Relaxed surfaces of HgLiGaF6 (P-31c)

Miller indices refer to the conventional cell with roughly a = 5.1 Å, c = 9.8 Å. A slab's termination, or an adsorbate's site, needn't be the most stable one. Unless it was free, the lattice is the bulk crystal's, which may come from another functional.

A (10-10) slab (36 F, 6 Ga, 6 Hg and 6 Li atoms), relaxed in r2SCAN+rVV10:
54
Lattice="5.0885 0 0 0 9.6913 0 0 0 28.8292" pbc="T T F"
F 4.107 1.444 7.316
Li 2.544 2.423 7.297
F 0.981 3.402 7.316
F 1.547 1.258 8.506
Ga 0 2.423 8.513
F 3.541 3.587 8.506
F 4.363 1.402 9.982
F 0.726 3.443 9.982
F 4.308 6.212 10.022
F 0.78 8.325 10.022
Hg 2.529 0.048 10.076
Hg 2.559 4.797 10.076
Ga 0 7.268 11.356
Li 0 2.423 11.516
F 1.564 6.184 11.493
F 3.525 8.353 11.493
F 1.638 1.379 11.763
F 3.451 3.466 11.763
F 4.23 6.232 12.699
F 0.859 8.305 12.699
F 4.097 1.342 12.893
F 0.991 3.504 12.893
Li 2.544 7.268 12.868
Ga 2.544 2.423 13.037
Hg 0 0 14.415
F 1.862 1.365 14.441
F 3.226 3.481 14.441
Hg 0 4.846 14.415
F 1.862 6.211 14.388
F 3.226 8.326 14.388
Ga 2.544 7.268 15.793
F 4.097 6.188 15.936
F 0.991 8.349 15.936
Li 2.544 2.423 15.961
F 4.23 1.387 16.13
F 0.859 3.459 16.13
F 1.638 6.225 17.066
F 3.451 8.312 17.066
F 1.564 1.338 17.337
F 3.525 3.507 17.337
Li 0 7.268 17.314
Ga 0 2.423 17.474
F 4.308 1.366 18.808
F 0.78 3.48 18.808
Hg 2.529 4.894 18.753
F 4.363 6.248 18.847
F 0.726 8.289 18.847
Hg 2.559 9.643 18.753
F 1.547 6.104 20.323
Ga 0 7.268 20.316
F 3.541 8.433 20.323
F 4.107 6.29 21.514
Li 2.544 7.268 21.533
F 0.981 8.247 21.514

A (10-12) slab (48 F, 8 Ga, 8 Hg and 8 Li atoms), relaxed in r2SCAN+rVV10:
72
Lattice="5.0885 0 0 0 13.0996 0 0 0 26.2697" pbc="T T F"
F 4.114 3.611 7.04
F 1.695 9.991 7.138
F 3.26 6.118 7.319
F 0.99 12.855 7.316
Li 0.313 11.149 7.71
F 1.748 2.871 7.79
Ga 2.723 4.443 7.835
F 4.188 9.074 7.919
Hg 2.64 0.564 8.201
F 1.039 5.176 8.318
Hg 0.015 7.15 8.323
F 3.645 11.483 8.431
Li 0.093 3.334 8.574
Ga 2.645 9.89 8.684
F 4.328 1.545 9.092
F 1.897 8.165 9.12
F 3.502 4.339 9.498
F 1.166 10.838 9.459
F 1.529 0.549 10.316
F 4.16 7.003 10.445
F 0.725 3.11 10.454
F 3.341 9.701 10.455
Ga 5.084 1.428 10.889
Li 2.529 7.969 10.983
F 4.192 12.893 11.158
F 1.517 6.231 11.252
Hg 0.028 10.758 11.423
Hg 2.483 4.197 11.58
F 3.533 2.164 11.663
F 0.848 8.601 11.806
Li 2.534 0.448 11.99
Ga 5.058 6.954 12.095
F 4.407 5.203 12.437
F 1.84 11.754 12.446
F 0.877 1.421 12.574
F 3.494 7.792 12.749
F 4.138 10.752 13.521
F 1.667 4.023 13.695
F 3.226 0.242 13.832
F 0.704 6.79 13.823
Ga 2.575 11.59 14.175
Li 0.011 4.996 14.28
F 1.696 9.944 14.464
F 4.099 3.281 14.607
Hg 0.061 1.248 14.689
Hg 2.516 7.787 14.846
F 1.027 12.313 15.018
F 3.44 5.651 15.112
Li 0.015 10.575 15.287
Ga 2.548 4.016 15.381
F 1.82 2.335 15.816
F 4.291 8.843 15.815
F 3.473 11.541 15.825
F 1.016 4.895 15.953
F 4.13 1.105 16.772
F 1.378 7.707 16.811
F 0.648 10.379 17.15
F 3.305 3.9 17.178
Ga 4.988 8.654 17.586
Li 2.452 2.111 17.695
F 3.988 7.061 17.839
Hg 2.529 11.395 17.947
F 1.505 0.269 17.951
Hg 4.992 4.881 18.068
Ga 4.91 1.002 18.435
F 3.445 9.47 18.351
F 0.797 2.574 18.479
Li 2.231 7.395 18.56
F 1.555 5.689 18.954
F 4.373 12.426 18.95
F 0.849 8.554 19.132
F 3.519 1.834 19.229

A (10-11) slab (36 F, 6 Ga, 6 Hg and 6 Li atoms), relaxed in r2SCAN+rVV10 with the first 19 atoms held:
54
Lattice="5.0885 0 0 2.5443 10.6461 0 0 0 26.7441" pbc="T T F"
Li 2.544 10.42 11.365
F 4.401 3.804 11.651
F 3.42 0.666 11.957
F 6.651 8.894 12.165
F 5.776 5.73 12.527
Ga 5.089 9.811 12.702
F 0.982 0.173 13.04
F 1.563 3.176 13.032
Hg 2.544 6.998 13.036
Ga 5.089 4.184 13.37
F 4.401 8.266 13.545
F 3.526 5.102 13.907
F 4.213 2.684 14.115
F 5.776 10.192 14.421
Li 2.544 3.576 14.707
Hg 5.089 0.763 15.042
F 5.964 4.61 14.99
F 6.757 7.562 15.093
Li 5.089 8.595 15.376
F 4.021 0.446 7.145
Li 2.486 1.416 7.51
F 0.9 2.286 7.847
F 4.015 10.494 8.088
F 3.317 7.494 8.414
Ga 5.03 0.924 8.605
F 4.086 4.999 8.979
Hg 5.084 8.82 9.033
F 3.472 1.925 9.098
Ga 2.738 6.082 9.451
F 6.153 6.898 9.604
F 6.917 9.998 9.555
F 1.769 4.607 10.105
F 0.692 1.278 10.335
Li 5.145 5.262 10.581
Hg 2.488 2.57 11.015
F 3.573 6.569 11.02
F 4.201 9.368 11.105
F 1.719 2.096 15.722
F 3.439 9.457 15.992
F 4.095 7.044 16.27
F 3.179 3.979 16.547
Ga 2.516 7.984 16.751
F 3.902 1.319 16.973
Hg 5.065 5.195 17.023
F 6.099 9.042 16.992
Ga 2.43 2.463 17.45
F 1.758 6.529 17.615
F 0.898 3.474 17.977
F 1.406 1.027 18.165
F 3.332 8.464 18.467
Li 4.746 1.533 18.712
Hg 4.946 9.675 18.936
F 3.375 2.784 18.973
F 6.579 10.636 19.617

A (20-21) slab (60 F, 10 Ga, 10 Hg and 10 Li atoms), relaxed in r2SCAN+rVV10 with the first 45 atoms held:
90
Lattice="5.0885 0 0 2.5443 19.8772 0 0 0 27.5267" pbc="T T F"
Li 5.089 1.06 11.436
F 5.776 7.129 11.372
F 6.757 14.893 11.393
F 4.213 19.868 11.367
Hg 2.544 8.473 11.615
F 3.42 2.054 11.836
Li 5.089 15.886 11.794
F 4.401 9.818 11.858
F 3.42 16.956 11.863
F 5.776 11.881 12.327
F 1.563 4.729 12.382
Ga 5.089 5.785 12.51
F 6.651 19.604 12.527
Hg 2.544 13.198 12.689
Ga 2.544 0.734 12.868
F 3.526 6.792 12.851
F 0.982 1.79 12.997
F 4.401 14.516 13.051
F 4.213 4.466 13.542
F 1.669 9.441 13.516
F 5.776 16.579 13.52
Li 5.089 10.51 13.584
Hg 2.544 17.923 13.763
Li 2.544 5.459 13.942
F 0.876 6.528 14.011
F 3.42 11.504 13.985
F 4.401 19.268 14.006
F 3.231 1.454 14.475
F 6.651 14.179 14.53
F 4.107 9.177 14.676
Ga 5.089 15.235 14.659
Hg 5.089 2.771 14.838
Ga 2.544 10.184 15.017
F 3.526 16.242 14.999
F 6.07 11.24 15.145
F 1.857 4.089 15.2
Li 2.544 0.083 15.733
F 3.231 6.152 15.669
F 4.213 13.916 15.691
F 6.757 18.891 15.664
Hg 5.089 7.496 15.912
F 0.876 1.077 16.133
Li 2.544 14.909 16.091
F 1.857 8.841 16.155
F 5.964 15.979 16.16
F 4.009 0.926 7.183
Li 2.465 1.915 7.365
F 0.887 2.837 7.526
F 1.462 0.492 8.269
Ga 5.007 1.659 8.536
F 3.464 2.792 8.8
F 3.214 17.434 9.172
F 4.128 10.43 9.278
Li 2.566 11.403 9.487
Hg 5.035 18.844 9.475
F 6.082 12.346 9.669
F 4.317 0.326 9.752
F 0.702 2.371 10.148
F 4.014 15.082 10.155
F 1.558 10.011 10.398
Ga 2.628 16.169 10.401
F 6.051 17.061 10.416
Hg 2.489 3.738 10.592
Ga 5.094 11.168 10.663
F 3.536 12.244 10.909
F 4.302 5.006 10.961
F 3.329 10.944 16.577
F 3.956 3.637 16.662
Ga 2.47 4.846 16.84
Hg 5.123 12.221 16.935
F 4.096 18.623 16.907
F 0.905 5.903 17.11
F 3.547 0.821 17.239
Ga 2.527 19.647 17.195
F 1.809 13.576 17.37
F 1.434 3.589 17.828
F 3.268 15.606 17.799
Hg 5.092 16.954 18.035
Li 4.793 4.254 18.287
F 3.378 5.487 18.286
F 6.858 18.367 18.327
F 4.114 13.14 18.732
F 0.811 0.57 18.771
Hg 2.435 1.845 19.032
Ga 2.57 14.268 19.002
F 6.115 15.428 19.272
F 4.076 2.909 19.513
F 6.683 13.072 19.987
Li 5.11 14.007 20.158
F 3.559 14.981 20.373

A (10-11) slab (72 F, 12 Ga, 12 Hg and 12 Li atoms), relaxed in r2SCAN+rVV10:
108
Lattice="10.177 0 0 2.5443 10.6461 0 0 0 26.1746" pbc="T T F"
F 8.981 0.273 7.064
Li 2.492 0.924 7.409
Li 7.447 1.248 7.449
F 0.852 1.985 7.387
F 6.5 10.471 7.362
F 5.772 1.954 7.623
F 7.226 5.188 7.701
F 1.708 5.582 7.831
F 3.844 10.265 8.028
Hg 10.485 3.837 8.158
F 9.152 10.372 8.351
Ga 9.98 0.628 8.536
F 8.072 7.642 8.517
F 3.454 7.469 8.618
Ga 4.98 0.696 8.671
F 8.689 2.06 8.834
F 3.344 1.688 8.941
F 9.408 5.344 9.131
Hg 5.226 8.726 9.071
F 3.955 4.7 9.227
Ga 7.565 5.973 9.251
Hg 9.951 8.521 9.305
Ga 2.662 5.974 9.392
F 11.78 9.989 9.651
F 5.947 6.73 9.839
F 6.916 9.932 9.82
F 0.686 1.331 10.046
F 11.33 6.998 10.063
F 1.542 4.473 10.192
F 5.68 1.354 10.329
F 6.933 4.467 10.271
Li 5.093 5.189 10.692
Hg 2.645 2.602 10.921
Li 10.148 5.6 10.873
F 8.434 6.61 10.923
Hg 7.554 2.501 11.044
F 3.426 6.308 11.105
F 4.189 9.411 11.103
F 9.252 9.509 11.265
Li 2.508 10.408 11.365
F 9.446 3.812 11.623
Li 7.612 10.501 11.553
F 4.541 3.633 11.728
F 3.374 0.728 11.979
F 8.488 0.728 12.033
F 11.715 8.936 12.281
F 6.62 8.961 12.321
F 5.823 5.656 12.564
F 10.858 5.743 12.591
Ga 5.018 9.872 12.728
F 1.554 3.11 12.92
Ga 10.175 9.872 12.854
F 0.912 0.248 13.008
Hg 2.572 7.007 13.111
Hg 7.605 6.989 13.064
F 6.721 3.102 13.167
F 6.079 0.24 13.255
Ga 10.179 4.123 13.321
Ga 5.159 4.124 13.447
F 4.354 8.34 13.611
F 9.496 8.253 13.583
F 3.557 5.035 13.854
F 8.639 5.06 13.894
F 9.321 2.621 14.142
F 4.259 2.622 14.196
F 5.636 10.363 14.446
Li 2.565 3.495 14.621
F 10.908 10.184 14.552
Li 7.669 3.588 14.81
F 11.102 4.487 14.91
Hg 10.256 0.848 15.131
F 5.988 4.585 15.072
F 6.751 7.688 15.069
Hg 4.988 0.747 15.254
F 11.92 7.386 15.251
Li 10.206 8.396 15.301
Li 5.084 8.807 15.483
F 1.953 1.996 15.845
F 3.244 9.529 15.904
F 8.635 9.523 15.982
F 6.947 2.019 16.129
F 9.024 6.998 16.111
F 4.23 7.266 16.336
F 3.261 4.064 16.355
F 8.574 4.007 16.523
Ga 7.515 8.022 16.782
Hg 10.403 5.475 16.869
Ga 2.612 8.023 16.924
F 6.222 9.296 16.948
F 10.946 8.651 17.044
Hg 4.951 5.269 17.103
F 4.289 1.662 17.234
F 9.121 1.289 17.34
Ga 2.653 2.654 17.504
Ga 7.83 2.721 17.638
F 6.723 6.527 17.556
F 2.105 6.354 17.658
F 1.025 3.624 17.823
Hg 9.869 10.159 18.017
F 6.333 3.731 18.146
F 8.469 8.413 18.344
F 2.951 8.807 18.474
F 1.861 1.396 18.551
Li 10.363 2.102 18.725
F 6.781 1.365 18.787
Li 5.141 2.426 18.766
F 3.677 3.525 18.813
F 8.829 3.077 19.11

A (0001) slab (48 F, 8 Ga, 8 Hg and 8 Li atoms), relaxed in r2SCAN+rVV10:
72
Lattice="5.0885 0 0 0 8.8135 0 0 0 33.5226" pbc="T T F"
F 2.127 0.455 7.923
Hg 0.158 8.547 8.117
F 4.303 1.748 8.312
F 1.309 6.307 8.428
F 3.895 6.971 8.358
F 4.344 4.371 8.636
F 1.85 3.069 8.66
Ga 2.713 1.654 9.338
Li 0.178 3.01 9.438
Ga 4.992 5.778 9.522
Li 2.466 7.195 9.66
F 3.356 0.041 10.161
F 1.076 1.339 10.315
F 0.669 7.32 10.511
F 3.62 2.569 10.721
F 0.711 4.565 10.724
F 3.486 6.002 10.669
Hg 4.994 0.147 11.912
Hg 2.611 4.282 11.911
F 1.866 8.742 13.222
F 4.163 1.641 13.346
F 1.507 2.769 13.282
F 4.398 4.335 13.326
F 1.728 6.009 13.258
F 4.15 7.288 13.263
Li 0.04 5.883 14.287
Ga 2.562 7.344 14.284
Li 2.499 1.457 14.386
Ga 5.076 2.939 14.402
F 0.841 1.613 15.429
F 3.499 2.855 15.431
F 0.709 4.345 15.418
F 3.467 6.081 15.375
F 1.01 7.215 15.365
F 3.209 8.752 15.38
Hg 5.06 8.724 16.748
Hg 2.573 4.496 16.775
F 1.835 0.062 18.105
F 4.134 1.552 18.092
F 1.703 2.794 18.094
F 4.424 4.469 18.142
F 4.166 7.139 18.147
F 1.535 6.006 18.158
Ga 2.557 1.468 19.121
Li 0.045 2.95 19.137
Ga 5.071 5.877 19.238
Li 2.504 7.337 19.236
F 3.235 0.071 20.197
F 1.037 1.638 20.24
F 3.47 2.766 20.177
F 0.678 4.479 20.301
F 3.483 5.932 20.26
F 0.817 7.211 20.264
Hg 5.022 0.125 21.611
Hg 2.639 4.26 21.611
F 4.013 1.838 22.801
F 1.833 8.655 22.799
F 4.147 7.218 22.853
F 1.875 5.901 23.012
F 1.468 3.068 23.208
F 4.277 4.366 23.362
Li 0.078 6.025 23.863
Ga 2.641 7.442 24
Li 2.366 1.397 24.085
Ga 4.92 2.753 24.184
F 3.288 0.036 24.887
F 0.695 1.337 24.863
F 1.235 6.913 25.094
F 3.33 2.658 25.21
F 3.737 6.25 25.164
Hg 2.387 4.673 25.406
F 0.417 3.952 25.599

A (10-10) slab (60 F, 10 Ga, 10 Hg and 10 Li atoms), relaxed in r2SCAN+rVV10 with the first 34 atoms held:
90
Lattice="5.0885 0 0 0 9.6913 0 0 0 37.6428" pbc="T T F"
F 1.857 6.211 14.476
F 3.231 8.326 14.476
Li 2.544 2.423 15.884
Ga 2.544 7.268 15.884
F 4.107 6.211 15.992
F 0.982 8.326 15.992
F 4.213 1.365 16.054
F 0.876 3.481 16.054
F 1.563 1.365 17.244
F 3.526 3.481 17.244
F 1.669 6.211 17.182
F 3.42 8.326 17.182
Ga 0 2.423 17.352
Li 0 7.268 17.352
Hg 2.544 0 18.821
F 4.401 1.365 18.76
F 0.687 3.481 18.76
Hg 2.544 4.846 18.821
F 4.401 6.211 18.883
F 0.687 8.326 18.883
Li 0 2.423 20.29
Ga 0 7.268 20.29
F 1.563 6.211 20.399
F 3.526 8.326 20.399
F 1.669 1.365 20.46
F 3.42 3.481 20.46
F 4.213 6.211 21.589
F 0.876 8.326 21.589
F 4.107 1.365 21.65
F 0.982 3.481 21.65
Ga 2.544 2.423 21.759
Li 2.544 7.268 21.759
F 1.857 1.365 23.167
F 3.231 3.481 23.167
F 4.107 1.445 7.304
Li 2.544 2.423 7.294
F 0.982 3.4 7.304
F 1.548 1.257 8.502
Ga 0 2.423 8.501
F 3.541 3.588 8.502
F 4.365 1.397 9.968
F 0.723 3.449 9.968
F 4.302 6.212 10.039
F 0.786 8.325 10.039
Hg 2.543 0.042 10.07
Hg 2.545 4.804 10.07
Ga 0 7.268 11.368
Li 0 2.423 11.506
F 1.557 6.181 11.516
F 3.532 8.356 11.516
F 1.633 1.38 11.727
F 3.455 3.466 11.727
F 4.22 6.243 12.722
F 0.868 8.294 12.722
F 4.092 1.336 12.869
F 0.996 3.51 12.869
Li 2.544 7.268 12.931
Ga 2.544 2.423 12.999
F 1.852 1.363 14.396
F 3.236 3.483 14.396
Hg 5.071 4.868 14.406
Hg 0.017 9.669 14.406
Hg 5.071 0.022 23.237
Hg 0.017 4.824 23.237
F 1.852 6.209 23.247
F 3.236 8.328 23.247
Ga 2.544 7.268 24.644
Li 2.544 2.423 24.712
F 4.092 6.182 24.774
F 0.996 8.355 24.774
F 4.22 1.397 24.921
F 0.868 3.448 24.921
F 1.633 6.225 25.915
F 3.455 8.312 25.915
F 1.557 1.335 26.127
F 3.532 3.511 26.127
Li 0 7.268 26.137
Ga 0 2.423 26.275
F 4.302 1.366 27.603
F 0.786 3.48 27.603
Hg 2.543 4.888 27.573
Hg 2.545 9.649 27.573
F 4.365 6.243 27.675
F 0.723 8.294 27.675
F 1.548 6.103 29.141
Ga 0 7.268 29.141
F 3.541 8.434 29.141
F 4.107 6.291 30.339
Li 2.544 7.268 30.349
F 0.982 8.246 30.339
